Relaxed structures: Pnma SnS(100) on F-43m SiGe(110)

5 cells of SnS(100) on 4 of SiGe(110), with [010] along [1-10]; the film is strained by +0.0% and −1.3% in the plane and +0.6% along its normal. The learned potential PET-MAD placed the film on the substrate, for up to three pairs of terminations. DFT then relaxed up to 6 Å on each side of the interface, with the rest of the substrate held and the rest of the film rigid, and the same atoms of each slab alone.

The strained slab of Pnma SnS(100) alone (40 S and 40 Sn atoms), relaxed in r2SCAN+rVV10:
80
Lattice="3.9106 0 0 0 22.122 0 0 0 33.6" pbc="T T F"
Sn 3.821 2.004 6.902
Sn 3.821 6.429 6.904
Sn 3.822 10.854 6.903
Sn 3.821 15.278 6.903
Sn 3.822 19.702 6.902
S 1.866 3.749 7.273
S 1.865 8.175 7.274
S 1.866 12.599 7.273
S 1.865 17.023 7.272
S 1.867 21.447 7.272
S 3.821 1.546 9.462
S 3.821 5.971 9.464
S 3.821 10.395 9.463
S 3.821 14.82 9.463
S 3.821 19.244 9.462
Sn 1.866 4.226 9.836
Sn 1.866 8.65 9.837
Sn 1.866 13.075 9.836
Sn 1.866 17.499 9.836
Sn 1.866 21.923 9.836
Sn 3.824 3.181 12.518
Sn 3.824 7.605 12.518
Sn 3.824 12.03 12.518
Sn 3.824 16.454 12.518
Sn 3.824 20.878 12.518
S 1.866 1.454 12.868
S 1.866 5.878 12.868
S 1.866 10.302 12.868
S 1.866 14.727 12.868
S 1.866 19.151 12.868
S 3.824 3.667 15.117
S 3.824 8.092 15.117
S 3.824 12.516 15.117
S 3.824 16.941 15.117
S 3.824 21.365 15.117
Sn 1.869 0.971 15.466
Sn 1.869 5.396 15.466
Sn 1.869 9.82 15.466
Sn 1.869 14.244 15.466
Sn 1.869 18.669 15.466
Sn 3.819 2.056 18.131
Sn 3.819 6.48 18.131
Sn 3.819 10.905 18.131
Sn 3.819 15.329 18.131
Sn 3.819 19.753 18.131
S 1.866 3.782 18.492
S 1.866 8.207 18.492
S 1.866 12.631 18.492
S 1.866 17.055 18.492
S 1.866 21.48 18.492
S 3.819 1.569 20.727
S 3.819 5.993 20.727
S 3.819 10.418 20.727
S 3.819 14.842 20.727
S 3.819 19.267 20.727
Sn 1.864 4.266 21.089
Sn 1.864 8.691 21.089
Sn 1.864 13.115 21.089
Sn 1.864 17.54 21.089
Sn 1.864 21.964 21.089
Sn 3.817 3.232 23.792
Sn 3.817 7.657 23.792
Sn 3.817 12.081 23.792
Sn 3.817 16.506 23.792
Sn 3.817 20.93 23.792
S 1.86 1.492 24.142
S 1.86 5.916 24.142
S 1.86 10.34 24.142
S 1.86 14.765 24.142
S 1.86 19.189 24.142
S 3.818 3.715 26.346
S 3.818 8.139 26.346
S 3.818 12.563 26.346
S 3.818 16.988 26.346
S 3.818 21.412 26.346
Sn 1.863 1.039 26.712
Sn 1.863 5.464 26.712
Sn 1.863 9.888 26.712
Sn 1.863 14.313 26.712
Sn 1.863 18.737 26.712
